Relaxed crystal structures

Ni5GeSe2 (I4/mmm), relaxed in r2SCAN:
{"group": "I4/mmm", "cell": {"a": 3.594, "c": 18.397}, "sites": [["Ni", "2a", 0, 0, 0], ["Ni", "8g", 0, 0.5, 0.0938], ["Ge", "2b", 0, 0, 0.5], ["Se", "4e", 0, 0, 0.1735]]}

La4GeSe3 (I4/mmm), relaxed in r2SCAN:
{"group": "I4/mmm", "cell": {"a": 6.149, "c": 12.347}, "sites": [["La", "4c", 0, 0.5, 0], ["La", "4e", 0, 0, 0.245], ["Ge", "2a", 0, 0, 0], ["Se", "2b", 0, 0, 0.5], ["Se", "4d", 0, 0.5, 0.25]]}

Th5GeSe4 (I4/m), relaxed in r2SCAN:
{"group": "I4/m", "cell": {"a": 9.461, "c": 5.969}, "sites": [["Th", "2b", 0, 0, 0.5], ["Th", "8h", 0.2952, 0.1001, 0], ["Ge", "2a", 0, 0, 0], ["Se", "8h", 0.1988, 0.4003, 0]]}
